Relaxed structures: Fr5HF4

In Fr5HF4, every F atom was replaced by Cl or Br. Each began in the structure of Fr5HF4, and the atoms and the lattice relaxed within its symmetry.

Fr5HF4 (I4/m), relaxed in r2SCAN (our DFT code):
{"group": "I4/m", "cell": {"a": 9.826, "c": 6.214}, "sites": [["F", "8h", 0.1029, 0.7002, 0], ["Fr", "2a", 0, 0, 0], ["Fr", "8h", 0.1038, 0.6939, 0.5], ["H", "2b", 0, 0, 0.5]]}

Fr5HF4 (I4/m), relaxed in mBEEF (VASP):
{"group": "I4/m", "cell": {"a": 9.972, "c": 6.303}, "sites": [["F", "8h", 0.1032, 0.7, 0], ["Fr", "2a", 0, 0, 0], ["Fr", "8h", 0.1045, 0.6929, 0.5], ["H", "2b", 0, 0, 0.5]]}

Fr5HCl4 (I4/m), relaxed in PBEsol (our DFT code):
{"group": "I4/m", "cell": {"a": 10.953, "c": 6.972}, "sites": [["Cl", "8h", 0.0955, 0.6997, 0], ["Fr", "2a", 0, 0, 0], ["Fr", "8h", 0.0941, 0.7138, 0.5], ["H", "2b", 0, 0, 0.5]]}

Fr5HCl4 (I4/m), relaxed in mBEEF (VASP):
{"group": "I4/m", "cell": {"a": 11.258, "c": 7.157}, "sites": [["Cl", "8h", 0.097, 0.7001, 0], ["Fr", "2a", 0, 0, 0], ["Fr", "8h", 0.0955, 0.7097, 0.5], ["H", "2b", 0, 0, 0.5]]}

Fr5HBr4 (I4/m), relaxed in PBEsol (our DFT code):
{"group": "I4/m", "cell": {"a": 11.336, "c": 7.245}, "sites": [["Br", "8h", 0.0935, 0.699, 0], ["Fr", "2a", 0, 0, 0], ["Fr", "8h", 0.0923, 0.7198, 0.5], ["H", "2b", 0, 0, 0.5]]}

Fr5HBr4 (I4/m), relaxed in mBEEF (VASP):
{"group": "I4/m", "cell": {"a": 11.668, "c": 7.442}, "sites": [["Br", "8h", 0.0953, 0.6999, 0], ["Fr", "2a", 0, 0, 0], ["Fr", "8h", 0.0936, 0.7151, 0.5], ["H", "2b", 0, 0, 0.5]]}
